Relaxed structures from a DFT study of these cases:
- interstitial H in VN (P-6m2)
- a neutral N vacancy in VN (P-6m2)
- H trapped at a vacancy of N in VN (P-6m2)
- a neutral V vacancy in VN (P-6m2)
- H trapped at a vacancy of V in VN (P-6m2)
- H migration by the interstitial mechanism in VN (P-6m2)

They can include metastable forms, forms that only their symmetry keeps from distorting, and reference structures, such as a clean host or a free molecule. Many lattices were held, and may come from another functional. Learned potentials proposed many of the starting structures, and made any amorphous part.

A perfect crystal (VN), loosely relaxed in PBEsol with the lattice free:
{"group": "P-6m2", "cell": {"a": 2.712, "c": 2.623}, "sites": [["N", "1d", "1/3", "2/3", 0.5], ["V", "1a", 0, 0, 0]]}

A perfect crystal (VN), loosely relaxed in RPBE with the lattice free:
{"group": "P-6m2", "cell": {"a": 2.76, "c": 2.663}, "sites": [["N", "1d", "1/3", "2/3", 0.5], ["V", "1a", 0, 0, 0]]}

A perfect crystal (VN), loosely relaxed in r2SCAN+rVV10 with the lattice free:
{"group": "P-6m2", "cell": {"a": 2.725, "c": 2.634}, "sites": [["N", "1d", "1/3", "2/3", 0.5], ["V", "1a", 0, 0, 0]]}

A perfect crystal (VN), loosely relaxed in r2SCAN with the lattice free:
{"group": "P-6m2", "cell": {"a": 2.734, "c": 2.641}, "sites": [["N", "1d", "1/3", "2/3", 0.5], ["V", "1a", 0, 0, 0]]}

A supercell (1 H, 64 N and 64 V atoms), relaxed in r2SCAN:
129
Lattice="0 0 10.5634 10.9367 0 0 -5.4684 9.4715 0" pbc="T T T"
H 1.367 0.788 -0.001
V 1.368 2.419 0
V 4.108 2.37 0
V 6.836 2.367 0
V 9.564 2.37 0
V -2.734 4.734 0
V -0.002 4.738 0
V 2.737 4.738 0
V 5.469 4.734 0
V -1.365 7.098 0
V 1.368 7.102 0
V 4.1 7.099 0
V 6.836 7.095 0
V -2.688 9.444 0
V 5.423 9.443 0
V 0.005 9.47 0
V 2.73 9.47 0
N -0.024 1.591 1.336
N 2.759 1.591 1.336
N 5.471 1.579 1.32
N 8.2 1.579 1.32
N -1.37 3.946 1.32
N 4.105 3.946 1.32
N 6.836 3.945 1.321
N 1.367 3.95 1.32
N -2.735 6.31 1.32
N -0.001 6.313 1.321
N 2.735 6.312 1.321
N 5.469 6.31 1.32
N -4.101 8.653 1.336
N -1.362 8.678 1.32
N 1.367 8.682 1.321
N 4.097 8.678 1.321
V 5.471 0 2.642
V 8.201 0 2.642
V 1.367 2.368 2.641
V 4.106 2.369 2.645
V 6.836 2.367 2.642
V 9.566 2.369 2.645
V -0.002 4.736 2.642
V 2.737 4.736 2.642
V 5.469 4.734 2.642
V 8.202 4.734 2.642
V -1.367 7.1 2.642
V 1.367 7.102 2.642
V 4.102 7.1 2.642
V 6.836 7.097 2.645
V -2.732 9.469 2.641
V 5.467 9.469 2.642
N 0 1.577 3.962
N 2.734 1.577 3.961
N 5.469 1.577 3.962
N 8.202 1.577 3.962
N -1.367 3.946 3.962
N 1.367 3.945 3.961
N 4.101 3.946 3.962
N 6.835 3.945 3.962
N -2.733 6.312 3.962
N 0 6.313 3.961
N 2.734 6.313 3.961
N 5.468 6.312 3.962
N -4.101 8.681 3.962
N -1.367 8.681 3.961
N 1.367 8.681 3.961
N 4.101 8.681 3.961
V -1.367 2.366 5.282
V 1.367 2.367 5.282
V 4.102 2.366 5.282
V 6.836 2.367 5.282
V -2.734 4.734 5.282
V 0 4.734 5.282
V 2.734 4.734 5.282
V 5.469 4.734 5.282
V -4.101 7.102 5.282
V -1.367 7.102 5.282
V 1.367 7.102 5.282
V 4.102 7.102 5.282
V -5.468 9.47 5.282
V -2.734 9.47 5.282
V 0 9.47 5.282
V 2.735 9.47 5.282
N 0 1.577 6.602
N 2.734 1.577 6.602
N 5.469 1.577 6.601
N 8.202 1.577 6.601
N -1.367 3.946 6.601
N 1.367 3.945 6.603
N 4.101 3.946 6.601
N 6.835 3.945 6.601
N -2.733 6.312 6.601
N 0 6.313 6.602
N 2.734 6.313 6.602
N 5.468 6.312 6.601
N -4.101 8.681 6.602
N -1.367 8.681 6.603
N 1.367 8.681 6.602
N 4.101 8.681 6.603
V 5.471 0 7.921
V 8.201 0 7.921
V 1.367 2.368 7.922
V 4.106 2.369 7.919
V 6.836 2.367 7.922
V 9.566 2.369 7.919
V -0.002 4.735 7.921
V 2.737 4.735 7.921
V 5.469 4.734 7.922
V 8.202 4.734 7.922
V -1.367 7.1 7.921
V 1.367 7.102 7.922
V 4.101 7.1 7.921
V 6.836 7.097 7.919
V -2.733 9.469 7.922
V 5.467 9.469 7.922
N -0.024 1.591 9.228
N 2.758 1.591 9.228
N 5.471 1.579 9.243
N 8.2 1.579 9.243
N -1.37 3.946 9.243
N 4.105 3.946 9.243
N 6.836 3.945 9.243
N 1.367 3.95 9.243
N -2.735 6.31 9.243
N -0.001 6.312 9.243
N 2.735 6.312 9.243
N 5.469 6.31 9.243
N -4.101 8.653 9.228
N -1.362 8.678 9.243
N 1.367 8.682 9.243
N 4.097 8.678 9.243

A supercell (63 N and 64 V atoms), relaxed in r2SCAN:
127
Lattice="0 0 10.5634 10.9367 0 0 -5.4684 9.4715 0" pbc="T T T"
V 2.727 0.003 0
V 5.469 -0.001 0
V 8.21 0.003 0
V 4.101 2.367 0.001
V 6.835 2.366 0.001
V -2.734 4.735 0.001
V 0 4.726 0.001
V 2.734 4.735 0.001
V 5.468 4.735 0.001
V -4.101 7.103 0.001
V -1.367 7.102 0
V 1.368 7.102 0
V 4.101 7.103 0.001
N 2.706 1.581 1.32
N 5.468 1.58 1.32
N 8.231 1.581 1.32
N -1.356 3.918 1.32
N 1.355 3.919 1.321
N 4.101 3.945 1.321
N 6.836 3.945 1.321
N -2.736 6.312 1.32
N 0 6.31 1.321
N 2.736 6.312 1.321
N 5.468 6.314 1.32
N -4.119 8.704 1.32
N -1.37 8.683 1.321
N 1.37 8.683 1.32
N 4.119 8.705 1.32
V 2.728 0.003 2.64
V 5.469 -0.001 2.641
V 8.21 0.003 2.64
V 4.102 2.366 2.64
V 6.836 2.366 2.64
V -2.733 4.735 2.64
V 0 4.726 2.641
V 2.734 4.735 2.64
V 5.469 4.735 2.639
V -4.101 7.103 2.64
V -1.367 7.102 2.641
V 1.368 7.102 2.641
V 4.101 7.103 2.64
V 1.383 2.375 2.666
V 9.555 2.376 2.666
V 5.469 9.454 2.664
N 0 1.578 3.932
N 2.738 1.58 3.962
N 5.468 1.577 3.96
N 8.199 1.58 3.962
N -1.371 3.947 3.962
N 1.371 3.947 3.963
N 4.102 3.946 3.961
N 6.834 3.946 3.961
N -2.734 6.314 3.96
N 0 6.311 3.961
N 2.734 6.314 3.96
N 5.468 6.312 3.961
N -4.102 8.677 3.962
N -1.369 8.682 3.961
N 1.369 8.683 3.961
N 4.102 8.677 3.962
V 0 0.001 5.282
V 5.469 -0.001 5.281
V -1.365 2.366 5.282
V 1.366 2.366 5.282
V 4.103 2.367 5.282
V 6.835 2.368 5.282
V -2.735 4.736 5.282
V 0 4.736 5.285
V 2.735 4.736 5.282
V 5.469 4.735 5.281
V -4.101 7.102 5.282
V -1.367 7.103 5.281
V 1.367 7.103 5.281
V 4.101 7.102 5.282
V -2.733 9.47 5.285
V 2.734 9.47 5.285
N 0 1.578 6.602
N 2.734 1.579 6.602
N 5.468 1.578 6.602
N 8.202 1.579 6.602
N -1.368 3.945 6.602
N 1.368 3.946 6.602
N 4.101 3.946 6.602
N 6.835 3.946 6.602
N -2.735 6.314 6.602
N 0 6.314 6.602
N 2.734 6.314 6.602
N 5.468 6.314 6.602
N -4.102 8.681 6.602
N -1.367 8.681 6.602
N 1.366 8.681 6.602
N 4.102 8.681 6.602
V 0 0.001 7.922
V 5.469 -0.001 7.923
V -1.365 2.366 7.922
V 1.366 2.366 7.923
V 4.103 2.367 7.923
V 6.834 2.368 7.923
V -2.735 4.736 7.923
V 0 4.736 7.919
V 2.735 4.736 7.923
V 5.469 4.735 7.923
V -4.101 7.102 7.922
V -1.367 7.103 7.923
V 1.367 7.103 7.923
V 4.101 7.102 7.922
V -2.733 9.47 7.919
V 2.733 9.47 7.919
N 2.737 1.58 9.242
N 5.468 1.577 9.244
N 8.199 1.58 9.242
N -1.371 3.947 9.242
N 1.371 3.947 9.242
N 4.102 3.946 9.244
N 6.834 3.946 9.244
N -2.734 6.314 9.244
N 0 6.311 9.243
N 2.734 6.314 9.244
N 5.468 6.312 9.243
N -4.102 8.677 9.242
N -1.369 8.683 9.243
N 1.369 8.682 9.243
N 4.101 8.677 9.242
N 0 1.577 9.272
V 1.381 2.375 10.539
V 9.555 2.375 10.538
V 5.469 9.453 10.537

A supercell (1 H, 63 N and 64 V atoms), relaxed in r2SCAN:
128
Lattice="0 0 10.5634 10.9367 0 0 -5.4684 9.4715 0" pbc="T T T"
V 2.726 0.004 0
V 8.211 0.004 -0.001
V 4.103 2.367 0.001
V 6.833 2.367 0.001
V -2.735 4.736 0.001
V 0 4.724 0
V 2.735 4.736 0.001
V 5.468 4.735 0.001
V -4.1 7.101 0.001
V -1.367 7.102 0
V 1.367 7.102 0
V 4.1 7.101 0.001
V 0 9.47 0
H -0.001 1.577 1.321
N 2.713 1.583 1.321
N 5.468 1.58 1.321
N 8.223 1.583 1.321
N -1.362 3.924 1.32
N 1.361 3.925 1.322
N 4.101 3.946 1.321
N 6.835 3.946 1.321
N -2.736 6.312 1.321
N 0 6.308 1.321
N 2.736 6.312 1.321
N 5.468 6.313 1.321
N -4.116 8.696 1.32
N -1.371 8.683 1.321
N 1.371 8.683 1.321
N 4.116 8.697 1.32
V 2.726 0.003 2.641
V 8.211 0.004 2.641
V 4.104 2.366 2.641
V 6.834 2.366 2.641
V -2.735 4.736 2.641
V 0 4.724 2.642
V 2.735 4.736 2.641
V 5.468 4.735 2.64
V -4.1 7.101 2.64
V -1.367 7.102 2.641
V 1.367 7.102 2.641
V 4.1 7.101 2.64
V 0 9.47 2.641
V 1.391 2.38 2.67
V 9.547 2.381 2.67
V 5.469 9.445 2.669
N 0 1.578 3.939
N 2.74 1.58 3.964
N 5.468 1.577 3.96
N 8.197 1.58 3.964
N -1.372 3.95 3.964
N 1.372 3.949 3.965
N 4.103 3.946 3.961
N 6.834 3.946 3.961
N -2.734 6.313 3.959
N 0 6.31 3.961
N 2.734 6.314 3.959
N 5.468 6.311 3.961
N -4.1 8.675 3.963
N -1.369 8.682 3.961
N 1.37 8.683 3.961
N 4.101 8.675 3.963
V 0 0.001 5.283
V -1.366 2.366 5.283
V 1.366 2.366 5.284
V 4.103 2.368 5.283
V 6.834 2.368 5.282
V 0 4.736 5.286
V 2.736 4.736 5.283
V 5.468 4.735 5.282
V 8.201 4.736 5.282
V -4.101 7.101 5.282
V -1.367 7.103 5.281
V 1.367 7.103 5.281
V 4.101 7.101 5.282
V -2.733 9.47 5.286
V 0 9.47 5.281
V 2.733 9.47 5.286
N 0 1.578 6.602
N 2.735 1.579 6.603
N 5.468 1.577 6.602
N 8.202 1.579 6.602
N -1.369 3.945 6.602
N 1.368 3.945 6.603
N 4.101 3.946 6.602
N 6.835 3.946 6.602
N -2.734 6.314 6.602
N 0 6.314 6.602
N 2.734 6.314 6.602
N 5.468 6.313 6.602
N -4.102 8.68 6.602
N -1.367 8.681 6.602
N 1.366 8.681 6.602
N 4.102 8.68 6.602
V 0 0.001 7.921
V -1.366 2.366 7.921
V 1.366 2.366 7.922
V 4.103 2.368 7.922
V 6.834 2.368 7.922
V 0 4.736 7.919
V 2.736 4.736 7.922
V 5.469 4.735 7.923
V 8.201 4.736 7.922
V -4.101 7.101 7.922
V -1.367 7.103 7.924
V 1.367 7.103 7.924
V 4.101 7.101 7.922
V -2.733 9.47 7.918
V 0 9.47 7.924
V 2.733 9.47 7.918
N 2.74 1.58 9.241
N 5.468 1.577 9.245
N 8.196 1.58 9.241
N -1.372 3.949 9.241
N 1.372 3.949 9.241
N 4.103 3.946 9.244
N 6.834 3.947 9.243
N -2.734 6.314 9.245
N 0 6.311 9.244
N 2.734 6.313 9.245
N 5.468 6.311 9.243
N -4.1 8.675 9.24
N -1.369 8.683 9.244
N 1.369 8.683 9.244
N 4.1 8.675 9.24
N -0.001 1.576 9.265
V 1.39 2.379 10.535
V 9.546 2.379 10.535
V 5.469 9.443 10.534

A supercell (64 N and 63 V atoms), relaxed in r2SCAN:
127
Lattice="0 0 10.5634 10.9367 0 0 -5.4684 9.4715 0" pbc="T T T"
V 5.468 -0.001 -0.001
V -1.331 2.363 -0.001
V 1.329 2.364 -0.001
V 4.093 2.363 -0.001
V 6.842 2.363 -0.001
V 0 4.734 -0.001
V 2.734 4.735 -0.001
V 5.468 4.743 -0.001
V 8.202 4.735 -0.001
V -4.086 7.136 -0.001
V -1.369 7.103 -0.001
V 1.368 7.103 -0.001
V 4.085 7.137 -0.001
V -2.755 9.44 -0.001
V 2.756 9.441 -0.001
N 2.723 1.572 1.309
N 5.468 1.578 1.318
N 8.212 1.572 1.309
N -1.374 3.949 1.314
N 1.372 3.949 1.314
N 4.101 3.945 1.318
N 6.835 3.946 1.318
N -2.735 6.307 1.314
N -0.001 6.313 1.316
N 2.734 6.307 1.314
N 5.468 6.325 1.309
N -1.362 8.685 1.314
N 1.36 8.685 1.314
N -0.001 1.665 1.367
N -4.027 8.638 1.367
N 4.025 8.638 1.367
V -0.001 -0.001 2.519
V 5.468 0.001 2.639
V -1.359 2.377 2.638
V 1.358 2.378 2.638
V 4.099 2.366 2.64
V 6.836 2.367 2.64
V -0.001 4.739 2.64
V 2.735 4.734 2.64
V 5.468 4.736 2.64
V 8.201 4.734 2.639
V -4.088 7.105 2.638
V -1.364 7.101 2.64
V 1.363 7.101 2.64
V 4.088 7.105 2.638
V -2.73 9.458 2.638
V 2.729 9.458 2.638
N -0.001 1.569 3.952
N 2.732 1.577 3.962
N 5.468 1.579 3.96
N 8.204 1.577 3.962
N -1.367 3.946 3.961
N 1.366 3.946 3.961
N 4.101 3.945 3.96
N 6.834 3.945 3.96
N -2.734 6.314 3.961
N 0 6.314 3.959
N 2.733 6.314 3.961
N 5.468 6.316 3.962
N -4.11 8.686 3.952
N -1.368 8.68 3.961
N 1.367 8.681 3.961
N 4.109 8.686 3.952
V 0 -0.001 5.281
V 2.729 -0.001 5.281
V 5.468 -0.001 5.281
V 8.207 -0.001 5.281
V -1.365 2.363 5.281
V 1.364 2.363 5.281
V 4.099 2.366 5.281
V 6.837 2.366 5.281
V -2.734 4.735 5.281
V 0 4.735 5.281
V 2.733 4.735 5.281
V 5.468 4.737 5.281
V -4.104 7.107 5.281
V -1.368 7.103 5.281
V 1.367 7.103 5.281
V 4.103 7.107 5.281
N -0.001 1.569 6.61
N 2.732 1.577 6.6
N 5.468 1.579 6.602
N 8.204 1.577 6.6
N -1.367 3.946 6.601
N 1.366 3.946 6.601
N 4.101 3.945 6.602
N 6.834 3.945 6.602
N -2.734 6.315 6.601
N 0 6.314 6.603
N 2.733 6.314 6.601
N 5.468 6.316 6.6
N -4.11 8.686 6.61
N -1.368 8.681 6.601
N 1.367 8.681 6.601
N 4.109 8.686 6.61
V 5.468 0.001 7.922
V -1.359 2.377 7.924
V 1.358 2.378 7.924
V 4.099 2.366 7.922
V 6.836 2.367 7.922
V -0.001 4.739 7.922
V 2.735 4.734 7.922
V 5.468 4.736 7.922
V 8.2 4.734 7.922
V -4.089 7.105 7.924
V -1.364 7.101 7.922
V 1.363 7.101 7.922
V 4.087 7.105 7.924
V -2.73 9.458 7.924
V 2.729 9.458 7.924
V -0.001 -0.001 8.043
N 5.468 1.578 9.244
N -0.001 1.665 9.195
N -1.374 3.949 9.248
N 1.372 3.949 9.248
N 4.101 3.946 9.244
N 6.834 3.946 9.244
N -2.735 6.307 9.248
N -0.001 6.313 9.246
N 2.734 6.307 9.248
N -4.026 8.638 9.195
N 4.025 8.638 9.195
N -1.362 8.685 9.248
N 1.36 8.685 9.248
N 2.723 1.572 9.253
N 8.212 1.572 9.253
N 5.468 6.325 9.253

A supercell (1 H, 64 N and 63 V atoms), relaxed in r2SCAN:
128
Lattice="0 0 10.5634 10.9367 0 0 -5.4684 9.4715 0" pbc="T T T"
V 5.461 -0.001 0
V 6.836 2.366 0.002
V 2.73 4.73 0
V 5.467 4.737 0.002
V 1.361 7.1 0.004
V 4.074 7.085 0.031
V 2.704 9.458 0.031
N 2.72 1.571 1.306
N 5.462 1.579 1.32
N 8.202 1.575 1.315
N 1.369 3.947 1.312
N 4.098 3.942 1.32
N 6.833 3.945 1.32
N -1.377 3.95 1.313
N -2.736 6.305 1.313
N -0.005 6.312 1.317
N 2.722 6.297 1.323
N 5.465 6.316 1.315
N -1.365 8.684 1.312
N 1.345 8.681 1.323
N -0.005 1.662 1.361
N -4.032 8.636 1.361
N 4.016 8.633 1.368
V 5.465 9.47 2.514
V 5.463 0.001 2.642
V -1.361 2.377 2.635
V 1.356 2.376 2.632
V 4.097 2.365 2.639
V 6.832 2.367 2.643
V -0.003 4.738 2.639
V 2.732 4.731 2.642
V 5.466 4.734 2.643
V 8.199 4.734 2.639
V -4.09 7.104 2.635
V -1.366 7.1 2.639
V 1.357 7.098 2.646
V 4.084 7.102 2.644
V -2.733 9.458 2.632
V 2.724 9.457 2.644
N -0.001 1.57 3.944
N -4.109 8.686 3.944
N 2.732 1.577 3.958
N 5.466 1.579 3.961
N 8.202 1.577 3.965
N -1.368 3.947 3.96
N 1.365 3.947 3.959
N 4.101 3.945 3.961
N 6.833 3.946 3.962
N -2.734 6.314 3.96
N -0.002 6.313 3.961
N 2.731 6.314 3.966
N 5.467 6.315 3.965
N -1.369 8.68 3.959
N 1.365 8.68 3.966
N 4.107 8.686 3.952
V 0.001 0.001 5.262
V 2.733 0.001 5.273
V 5.469 0 5.282
V 8.207 0.001 5.283
V -1.366 2.365 5.274
V 1.368 2.367 5.273
V 4.1 2.367 5.28
V 6.836 2.367 5.282
V -2.735 4.735 5.28
V 0 4.736 5.28
V 2.734 4.737 5.282
V 5.467 4.737 5.282
V -4.103 7.106 5.274
V -1.367 7.104 5.28
V 1.368 7.104 5.284
V 4.104 7.108 5.283
N 0.007 1.578 6.594
N 2.735 1.58 6.595
N 5.469 1.58 6.603
N 8.204 1.578 6.606
N -1.366 3.947 6.598
N 1.368 3.95 6.599
N 4.102 3.947 6.603
N 6.834 3.946 6.604
N -2.734 6.316 6.598
N 0.003 6.316 6.604
N 2.738 6.317 6.607
N 5.468 6.317 6.606
N -4.098 8.689 6.593
N -1.365 8.681 6.599
N 1.371 8.685 6.607
N 4.115 8.691 6.61
V 0.042 0.024 7.946
V 5.471 0.002 7.923
V 8.204 0.006 7.925
V -1.359 2.378 7.92
V 1.362 2.381 7.918
V 4.101 2.368 7.921
V 6.836 2.367 7.923
V 0 4.741 7.921
V 2.737 4.737 7.923
V 5.468 4.737 7.923
V 8.201 4.735 7.92
V -4.088 7.106 7.919
V -1.362 7.102 7.92
V 1.37 7.106 7.926
V 4.107 7.102 7.925
V -2.725 9.462 7.918
N 5.465 1.579 9.244
N 0.001 1.653 9.177
N -1.375 3.949 9.246
N 1.372 3.95 9.246
N 4.1 3.944 9.244
N 6.832 3.945 9.244
N -2.736 6.308 9.246
N 0 6.314 9.246
N -4.037 8.646 9.177
N -1.362 8.685 9.246
N 2.724 1.573 9.251
N 8.21 1.571 9.259
N 2.737 6.311 9.252
N 5.465 6.325 9.26
N 1.365 8.686 9.252
N 4.063 8.661 9.261
H 4.859 9.122 9.771
V -1.342 2.364 10.561
V 1.329 2.362 10.558
V 4.09 2.362 10.562
V -0.002 4.733 10.562
V 8.199 4.734 10.562
V -4.091 7.127 10.561
V -1.371 7.103 10.562
V -2.757 9.442 10.558

A supercell (1 H, 64 N and 63 V atoms), relaxed in r2SCAN:
128
Lattice="0 0 10.5634 10.9367 0 0 -5.4684 9.4715 0" pbc="T T T"
V 5.471 0 0
V 8.218 0 0
H 9.767 0.674 0
V 1.316 2.363 0
V 4.09 2.365 0
V 6.832 2.369 0
V 9.577 2.352 0
V 0.001 4.735 0
V 2.732 4.736 0
V 5.465 4.745 0
V 8.203 4.732 0
V -4.084 7.135 -0.001
V -1.367 7.103 0
V 1.367 7.101 0
V 4.079 7.148 0
V -2.754 9.439 -0.001
N 2.719 1.572 1.308
N 5.463 1.578 1.318
N 8.184 1.588 1.331
N -1.369 3.948 1.318
N 1.369 3.949 1.314
N 4.099 3.946 1.317
N 6.832 3.95 1.318
N -2.733 6.306 1.314
N -0.001 6.313 1.317
N 2.732 6.309 1.314
N 5.465 6.329 1.308
N -1.36 8.684 1.314
N 1.363 8.681 1.318
N -0.002 1.656 1.386
N -4.022 8.635 1.368
N 4.032 8.643 1.386
V -5.458 9.464 2.541
V 5.469 0 2.64
V -1.358 2.375 2.639
V 1.362 2.377 2.642
V 4.099 2.366 2.64
V 6.831 2.369 2.643
V -0.001 4.739 2.641
V 2.735 4.734 2.64
V 5.467 4.737 2.64
V 8.202 4.734 2.64
V -4.086 7.102 2.639
V -1.362 7.1 2.641
V 1.363 7.101 2.641
V 4.09 7.102 2.642
V -2.727 9.457 2.638
V 2.731 9.458 2.64
N 0.003 1.568 3.957
N 2.735 1.576 3.964
N 5.468 1.578 3.961
N 8.205 1.576 3.965
N -1.365 3.945 3.963
N 1.367 3.946 3.962
N 4.102 3.945 3.96
N 6.835 3.946 3.961
N -2.732 6.312 3.962
N 0 6.313 3.96
N 2.733 6.313 3.962
N 5.47 6.314 3.964
N -4.104 8.682 3.955
N -1.365 8.679 3.962
N 1.368 8.68 3.963
N 4.111 8.683 3.957
V -1.364 2.362 5.281
V 1.366 2.363 5.281
V 4.1 2.366 5.281
V 6.838 2.365 5.281
V -2.733 4.734 5.281
V 0.001 4.734 5.281
V 2.733 4.735 5.281
V 5.469 4.736 5.281
V -4.101 7.105 5.281
V -1.366 7.102 5.281
V 1.368 7.102 5.281
V 4.104 7.105 5.281
V -5.465 9.468 5.281
V -2.736 9.47 5.281
V 0.001 9.47 5.281
V 2.74 9.47 5.281
N 0.003 1.568 6.606
N 2.735 1.576 6.599
N 5.468 1.578 6.602
N 8.205 1.576 6.598
N -1.365 3.945 6.6
N 1.367 3.946 6.601
N 4.102 3.945 6.603
N 6.835 3.946 6.602
N -2.732 6.313 6.601
N 0 6.313 6.602
N 2.733 6.313 6.601
N 5.47 6.314 6.599
N -4.104 8.683 6.607
N -1.365 8.68 6.601
N 1.368 8.68 6.6
N 4.111 8.683 6.606
V 5.469 0 7.923
V -1.358 2.375 7.923
V 1.362 2.377 7.921
V 4.099 2.367 7.922
V 6.831 2.369 7.92
V -0.001 4.739 7.922
V 2.735 4.734 7.923
V 5.467 4.737 7.923
V 8.202 4.734 7.923
V -4.086 7.103 7.924
V -1.363 7.1 7.922
V 1.363 7.101 7.922
V 4.09 7.102 7.921
V -2.727 9.458 7.924
V 2.731 9.458 7.923
V -5.458 9.465 8.022
N 5.463 1.579 9.244
N 8.184 1.588 9.231
N -0.002 1.657 9.177
N -1.369 3.949 9.245
N 1.369 3.949 9.249
N 4.099 3.947 9.246
N 6.832 3.95 9.244
N -2.733 6.306 9.249
N -0.001 6.313 9.246
N 2.732 6.309 9.249
N -4.021 8.635 9.194
N 4.032 8.644 9.177
N -1.36 8.684 9.249
N 1.363 8.681 9.245
N 2.719 1.572 9.255
N 5.465 6.329 9.255
